Relaxed structures from a DFT study of Ru(cyclo[C(CHCH3)CHCHCHCHCH])(chd) adsorbed on Ru(10-11)

They can include metastable forms and reference structures, such as a clean host or a free molecule. Learned potentials proposed many of the starting structures, and made any amorphous part.

A slab (C14H17Ru97), relaxed in rev-vdW-DF2 with the first 48 atoms held:
128
Lattice="12.7002 0 0 -2.2867 12.4927 0 0 0 25" pbc="T T F"
Ru -0.196 1.928 6
Ru 6.154 1.928 6
Ru 1.54 4.01 6
Ru 7.89 4.01 6
Ru 3.275 6.092 6
Ru 9.625 6.092 6
Ru -1.339 8.174 6
Ru 5.011 8.174 6
Ru 0.396 10.256 6
Ru 6.746 10.256 6
Ru 2.132 12.338 6
Ru 8.482 12.338 6
Ru 2.401 1.528 6.343
Ru 8.751 1.528 6.343
Ru 4.136 3.61 6.343
Ru 10.486 3.61 6.343
Ru -0.478 5.692 6.343
Ru 5.872 5.692 6.343
Ru 1.257 7.774 6.343
Ru 7.607 7.774 6.343
Ru 2.993 9.856 6.343
Ru 9.343 9.856 6.343
Ru -1.622 11.938 6.343
Ru 4.728 11.938 6.343
Ru 4.419 1.61 8.058
Ru 10.769 1.61 8.058
Ru -0.196 3.692 8.058
Ru 6.154 3.692 8.058
Ru 1.54 5.774 8.058
Ru 7.89 5.774 8.058
Ru 3.275 7.856 8.058
Ru 9.625 7.856 8.058
Ru -1.339 9.939 8.058
Ru 5.011 9.939 8.058
Ru 0.396 12.021 8.058
Ru 6.746 12.021 8.058
Ru 0.665 1.21 8.401
Ru 7.015 1.21 8.401
Ru 2.401 3.292 8.401
Ru 8.751 3.292 8.401
Ru 4.136 5.374 8.401
Ru 10.486 5.374 8.401
Ru -0.478 7.456 8.401
Ru 5.872 7.456 8.401
Ru 1.257 9.539 8.401
Ru 7.607 9.539 8.401
Ru 2.993 11.621 8.401
Ru 9.343 11.621 8.401
Ru 2.669 1.288 10.143
Ru 4.415 3.358 10.12
Ru 10.746 3.377 10.147
Ru 7.9 7.553 10.113
Ru 9.62 9.634 10.129
Ru -1.344 11.712 10.136
Ru 4.998 11.719 10.148
Ru 9.021 1.31 10.16
Ru -0.215 5.471 10.153
Ru 6.133 5.467 10.155
Ru 1.544 7.531 10.19
Ru 3.281 9.614 10.156
Ru 5.275 0.9 10.483
Ru 11.624 0.896 10.475
Ru 0.649 2.989 10.484
Ru 6.993 3.009 10.505
Ru 2.375 5.051 10.461
Ru 8.707 5.074 10.508
Ru 4.132 7.143 10.494
Ru 10.472 7.151 10.496
Ru -0.477 9.222 10.481
Ru 5.877 9.229 10.469
Ru 1.257 11.29 10.482
Ru 7.607 11.321 10.474
Ru 0.962 0.957 12.147
Ru 7.322 0.964 12.149
Ru 2.692 3.019 12.121
Ru 9.041 3.032 12.144
Ru 10.782 5.094 12.12
Ru 6.247 7.327 12.146
Ru 7.93 9.315 12.131
Ru 3.322 11.381 12.132
Ru 9.646 11.392 12.147
Ru 4.311 5.029 12.155
Ru -0.216 7.169 12.184
Ru 1.606 9.305 12.185
Ru 3.539 0.585 12.418
Ru 9.889 0.581 12.431
Ru 5.243 2.621 12.423
Ru 11.611 2.65 12.416
Ru 0.652 4.673 12.417
Ru 10.459 8.956 12.434
Ru -0.48 11.031 12.441
Ru 5.88 11.003 12.416
Ru 8.791 6.817 12.507
Ru 4.247 8.919 12.48
Ru 6.949 4.772 12.552
Ru 2.431 6.744 12.636
Ru 4.846 6.588 13.92
C -0.596 8.367 14.079
C 0.385 9.464 14.08
C -0.14 7.017 14.338
C 1.787 9.167 14.329
H 8.962 4.639 14.531
C 8.222 5.444 14.516
H 11.084 8.624 14.469
H 0.029 10.448 14.481
C 1.27 6.742 14.586
C 2.236 7.798 14.635
H 7.26 8.442 14.647
H -0.861 6.293 14.728
C 8.703 6.803 14.665
H 2.398 9.975 14.745
C 6.861 5.083 14.824
H 6.653 4.014 14.964
H 9.757 6.849 14.97
H 1.501 5.803 15.096
C 3.533 7.605 15.344
C 7.805 7.813 15.376
H 4.025 8.585 15.485
C 6.011 6.012 15.582
H 8.43 8.505 15.964
H 5.326 5.47 16.247
C 6.778 7.126 16.285
H 3.087 5.852 16.61
C 3.343 6.919 16.701
H 6.092 7.88 16.701
H 7.31 6.674 17.146
H 2.515 7.404 17.25
H 4.238 6.995 17.329

A slab (C14H17Ru97), relaxed in rev-vdW-DF2 with the first 48 atoms held:
128
Lattice="12.7002 0 0 -2.2867 12.4927 0 0 0 25" pbc="T T F"
Ru -0.196 1.928 6
Ru 6.154 1.928 6
Ru 1.54 4.01 6
Ru 7.89 4.01 6
Ru 3.275 6.092 6
Ru 9.625 6.092 6
Ru -1.339 8.174 6
Ru 5.011 8.174 6
Ru 0.396 10.256 6
Ru 6.746 10.256 6
Ru 2.132 12.338 6
Ru 8.482 12.338 6
Ru 2.401 1.528 6.343
Ru 8.751 1.528 6.343
Ru 4.136 3.61 6.343
Ru 10.486 3.61 6.343
Ru -0.478 5.692 6.343
Ru 5.872 5.692 6.343
Ru 1.257 7.774 6.343
Ru 7.607 7.774 6.343
Ru 2.993 9.856 6.343
Ru 9.343 9.856 6.343
Ru -1.622 11.938 6.343
Ru 4.728 11.938 6.343
Ru 4.419 1.61 8.058
Ru 10.769 1.61 8.058
Ru -0.196 3.692 8.058
Ru 6.154 3.692 8.058
Ru 1.54 5.774 8.058
Ru 7.89 5.774 8.058
Ru 3.275 7.856 8.058
Ru 9.625 7.856 8.058
Ru -1.339 9.939 8.058
Ru 5.011 9.939 8.058
Ru 0.396 12.021 8.058
Ru 6.746 12.021 8.058
Ru 0.665 1.21 8.401
Ru 7.015 1.21 8.401
Ru 2.401 3.292 8.401
Ru 8.751 3.292 8.401
Ru 4.136 5.374 8.401
Ru 10.486 5.374 8.401
Ru -0.478 7.456 8.401
Ru 5.872 7.456 8.401
Ru 1.257 9.539 8.401
Ru 7.607 9.539 8.401
Ru 2.993 11.621 8.401
Ru 9.343 11.621 8.401
Ru 2.662 1.319 10.095
Ru 9.034 1.308 10.121
Ru 4.393 3.396 10.099
Ru 10.767 3.379 10.145
Ru 6.148 5.462 10.146
Ru 7.891 7.536 10.147
Ru -1.33 11.719 10.123
Ru -0.201 5.45 10.152
Ru 1.53 7.534 10.153
Ru 3.274 9.623 10.155
Ru 9.621 9.634 10.173
Ru 5.001 11.705 10.182
Ru 5.272 0.892 10.519
Ru 11.62 0.898 10.462
Ru 7.001 2.95 10.497
Ru 0.653 2.966 10.491
Ru 2.399 5.06 10.473
Ru 8.757 5.057 10.484
Ru 4.135 7.149 10.482
Ru 10.486 7.149 10.476
Ru -0.485 9.233 10.47
Ru 5.877 9.236 10.482
Ru 1.274 11.324 10.492
Ru 7.585 11.318 10.493
Ru 2.712 3.06 12.108
Ru 9.083 3.069 12.144
Ru 4.46 5.105 12.132
Ru 10.796 5.116 12.148
Ru -0.172 7.192 12.141
Ru 6.193 7.191 12.138
Ru 1.542 9.253 12.134
Ru 0.997 0.938 12.161
Ru 7.327 0.977 12.179
Ru 7.925 9.303 12.192
Ru 3.238 11.346 12.193
Ru 9.675 11.326 12.188
Ru 9.931 0.634 12.445
Ru 0.678 4.754 12.425
Ru 7.031 4.756 12.421
Ru 2.393 6.802 12.427
Ru 8.755 6.819 12.425
Ru 4.123 8.835 12.417
Ru 10.507 8.872 12.44
Ru -0.477 10.958 12.4
Ru 3.537 0.574 12.514
Ru 11.666 2.61 12.542
Ru 5.285 2.679 12.527
Ru 5.869 10.859 12.52
Ru 7.913 11.477 14.052
C 7.088 0.894 14.335
C -0.141 1.299 14.275
H 0.978 1.389 14.264
C 3.103 11.549 14.371
C 4.486 11.967 14.401
C 4.319 0.051 14.481
C 4.647 1.457 14.546
C 6.021 1.887 14.457
C 5.561 10.994 14.641
C 11.875 2.499 14.697
H -2.074 11.7 14.74
C 9.824 12.448 14.74
H 8.049 1.172 14.781
H 9.735 2.248 14.821
H 4.461 9.095 14.758
H 2.871 10.563 14.782
H 3.931 2.128 15.021
H 6.291 2.826 14.952
H -0.185 3.344 14.979
H 1.126 12.216 15.002
C 5.226 9.677 15.321
H 6.368 11.532 15.263
H 6.114 9.034 15.382
C 10.595 2.346 15.508
C 8.821 12.345 15.77
H 10.417 3.266 16.087
H 4.819 9.831 16.339
C 10.624 1.125 16.441
H 8.942 11.495 16.46
H 9.627 0.981 16.891
H 11.313 1.331 17.284

A slab (C14H17Ru97), relaxed in rev-vdW-DF2 with the first 48 atoms held:
128
Lattice="12.7002 0 0 -2.2867 12.4927 0 0 0 25" pbc="T T F"
Ru -0.196 1.928 6
Ru 6.154 1.928 6
Ru 1.54 4.01 6
Ru 7.89 4.01 6
Ru 3.275 6.092 6
Ru 9.625 6.092 6
Ru -1.339 8.174 6
Ru 5.011 8.174 6
Ru 0.396 10.256 6
Ru 6.746 10.256 6
Ru 2.132 12.338 6
Ru 8.482 12.338 6
Ru 2.401 1.528 6.343
Ru 8.751 1.528 6.343
Ru 4.136 3.61 6.343
Ru 10.486 3.61 6.343
Ru -0.478 5.692 6.343
Ru 5.872 5.692 6.343
Ru 1.257 7.774 6.343
Ru 7.607 7.774 6.343
Ru 2.993 9.856 6.343
Ru 9.343 9.856 6.343
Ru -1.622 11.938 6.343
Ru 4.728 11.938 6.343
Ru 4.419 1.61 8.058
Ru 10.769 1.61 8.058
Ru -0.196 3.692 8.058
Ru 6.154 3.692 8.058
Ru 1.54 5.774 8.058
Ru 7.89 5.774 8.058
Ru 3.275 7.856 8.058
Ru 9.625 7.856 8.058
Ru -1.339 9.939 8.058
Ru 5.011 9.939 8.058
Ru 0.396 12.021 8.058
Ru 6.746 12.021 8.058
Ru 0.665 1.21 8.401
Ru 7.015 1.21 8.401
Ru 2.401 3.292 8.401
Ru 8.751 3.292 8.401
Ru 4.136 5.374 8.401
Ru 10.486 5.374 8.401
Ru -0.478 7.456 8.401
Ru 5.872 7.456 8.401
Ru 1.257 9.539 8.401
Ru 7.607 9.539 8.401
Ru 2.993 11.621 8.401
Ru 9.343 11.621 8.401
Ru 9.027 1.305 10.138
Ru -0.212 5.454 10.136
Ru 1.533 7.529 10.119
Ru 3.255 9.635 10.115
Ru 9.598 9.628 10.149
Ru 5.024 11.72 10.099
Ru 2.696 1.283 10.169
Ru 4.394 3.386 10.153
Ru 10.771 3.379 10.153
Ru 6.139 5.478 10.155
Ru 7.857 7.554 10.174
Ru -1.332 11.706 10.166
Ru 5.287 0.904 10.463
Ru 11.654 0.892 10.485
Ru 0.675 2.96 10.493
Ru 7.006 3 10.476
Ru 2.396 5.05 10.488
Ru 8.736 5.078 10.476
Ru 10.456 7.144 10.472
Ru 4.128 7.162 10.498
Ru -0.507 9.222 10.471
Ru 5.838 9.243 10.528
Ru 1.254 11.295 10.498
Ru 7.603 11.295 10.486
Ru 7.334 0.987 12.126
Ru 9.058 3.052 12.143
Ru 4.427 5.112 12.143
Ru 10.791 5.118 12.143
Ru -0.188 7.192 12.121
Ru 9.635 11.361 12.13
Ru 3.368 11.495 12.133
Ru 0.937 0.949 12.197
Ru 2.732 3.057 12.176
Ru 6.105 7.239 12.198
Ru 1.452 9.179 12.162
Ru 7.9 9.273 12.228
Ru 9.893 0.617 12.408
Ru 5.323 2.691 12.411
Ru 11.618 2.664 12.428
Ru 7.021 4.726 12.418
Ru 0.638 4.755 12.408
Ru 2.361 6.784 12.419
Ru 8.772 6.773 12.434
Ru 10.482 8.894 12.403
Ru -0.48 10.893 12.491
Ru 5.903 11.028 12.483
Ru 3.656 0.568 12.561
Ru 4.03 8.953 12.583
Ru 1.999 10.776 13.898
C 2.181 1.687 14.224
C 0.792 1.274 14.319
H 2.387 2.791 14.257
C 6.084 7.613 14.346
C 7.252 8.487 14.31
C 7.071 9.918 14.378
H -1.043 10.831 14.357
H 0.104 2.132 14.478
C 4.764 8.212 14.554
C 5.749 10.5 14.563
C 3.243 0.837 14.709
H 8.181 8.086 14.733
H 7.918 10.518 14.715
H 6.233 6.631 14.81
C 4.588 9.625 14.752
H 3.996 7.547 14.963
H 4.138 1.346 15.086
H 5.725 11.465 15.076
H 9.911 12.217 15.096
C -0.743 11.507 15.229
C 0.706 11.976 15.215
C 0.505 0.138 15.284
C 3.382 10.152 15.44
H 2.792 9.309 15.85
H -0.894 10.801 16.063
H 3.878 12.204 16.061
H 1.204 11.796 16.177
H 0.494 0.555 16.311
C 3.659 11.217 16.497
H 4.525 10.935 17.123
H 2.802 11.337 17.173

A slab (C14H17Ru97), relaxed in rev-vdW-DF2 with the first 48 atoms held:
128
Lattice="12.7002 0 0 -2.2867 12.4927 0 0 0 25" pbc="T T F"
Ru -0.196 1.928 6
Ru 6.154 1.928 6
Ru 1.54 4.01 6
Ru 7.89 4.01 6
Ru 3.275 6.092 6
Ru 9.625 6.092 6
Ru -1.339 8.174 6
Ru 5.011 8.174 6
Ru 0.396 10.256 6
Ru 6.746 10.256 6
Ru 2.132 12.338 6
Ru 8.482 12.338 6
Ru 2.401 1.528 6.343
Ru 8.751 1.528 6.343
Ru 4.136 3.61 6.343
Ru 10.486 3.61 6.343
Ru -0.478 5.692 6.343
Ru 5.872 5.692 6.343
Ru 1.257 7.774 6.343
Ru 7.607 7.774 6.343
Ru 2.993 9.856 6.343
Ru 9.343 9.856 6.343
Ru -1.622 11.938 6.343
Ru 4.728 11.938 6.343
Ru 4.419 1.61 8.058
Ru 10.769 1.61 8.058
Ru -0.196 3.692 8.058
Ru 6.154 3.692 8.058
Ru 1.54 5.774 8.058
Ru 7.89 5.774 8.058
Ru 3.275 7.856 8.058
Ru 9.625 7.856 8.058
Ru -1.339 9.939 8.058
Ru 5.011 9.939 8.058
Ru 0.396 12.021 8.058
Ru 6.746 12.021 8.058
Ru 0.665 1.21 8.401
Ru 7.015 1.21 8.401
Ru 2.401 3.292 8.401
Ru 8.751 3.292 8.401
Ru 4.136 5.374 8.401
Ru 10.486 5.374 8.401
Ru -0.478 7.456 8.401
Ru 5.872 7.456 8.401
Ru 1.257 9.539 8.401
Ru 7.607 9.539 8.401
Ru 2.993 11.621 8.401
Ru 9.343 11.621 8.401
Ru 9.029 1.307 10.136
Ru 10.761 3.381 10.14
Ru -0.21 5.458 10.145
Ru 1.542 7.528 10.131
Ru 3.26 9.633 10.11
Ru 5.016 11.707 10.117
Ru 2.682 1.284 10.158
Ru 4.406 3.394 10.151
Ru 6.147 5.475 10.161
Ru 7.858 7.543 10.167
Ru 9.609 9.636 10.156
Ru -1.335 11.697 10.19
Ru 5.269 0.899 10.472
Ru 11.634 0.894 10.481
Ru 0.661 2.971 10.486
Ru 7.012 2.988 10.481
Ru 2.391 5.067 10.485
Ru 8.743 5.062 10.479
Ru 4.122 7.169 10.49
Ru 10.467 7.155 10.487
Ru -0.501 9.214 10.461
Ru 5.851 9.235 10.487
Ru 1.256 11.306 10.486
Ru 7.609 11.319 10.492
Ru 7.319 0.961 12.13
Ru 2.723 3.062 12.13
Ru 9.049 3.054 12.149
Ru 4.448 5.102 12.129
Ru 10.789 5.117 12.149
Ru -0.18 7.196 12.118
Ru 1.432 9.227 12.149
Ru 7.895 9.28 12.128
Ru 1.006 0.979 12.187
Ru 6.15 7.218 12.205
Ru 9.623 11.331 12.194
Ru 3.331 11.45 12.159
Ru 9.854 0.597 12.442
Ru 5.284 2.668 12.418
Ru 11.622 2.695 12.447
Ru 7.021 4.739 12.428
Ru 0.657 4.759 12.42
Ru 8.748 6.814 12.421
Ru 10.474 8.835 12.421
Ru 5.866 11.007 12.415
Ru 3.639 0.602 12.46
Ru 2.396 6.796 12.451
Ru 4.071 8.944 12.546
Ru -0.431 10.935 12.644
Ru 2.007 10.712 14.019
C 11.523 0.014 14.088
C 12.485 1.129 14.084
H 5.487 7.074 14.236
C 1.192 0.857 14.33
C 3.497 7.922 14.342
C 4.955 8.064 14.313
H 3.1 6.853 14.355
C 9.72 11.166 14.352
H 10.495 0.242 14.476
H 12.112 2.109 14.482
C -1.563 10.917 14.605
C -0.613 11.989 14.631
H 1.789 1.678 14.741
H 9.006 10.437 14.747
H 4.996 10.971 14.739
H 6.623 9.205 15.069
H -1.312 9.987 15.124
C 2.717 8.863 15.159
C 0.699 11.833 15.33
H 3.488 0.327 15.379
C 5.584 8.973 15.355
H 1.755 8.497 15.539
C 4.795 10.271 15.582
C 3.303 10.014 15.729
H 5.629 8.409 16.309
H 5.166 10.784 16.484
H 2.834 10.419 16.623
C 0.534 11.269 16.746
H 0.376 10.179 16.765
H -0.344 11.728 17.235
H 1.405 11.495 17.375
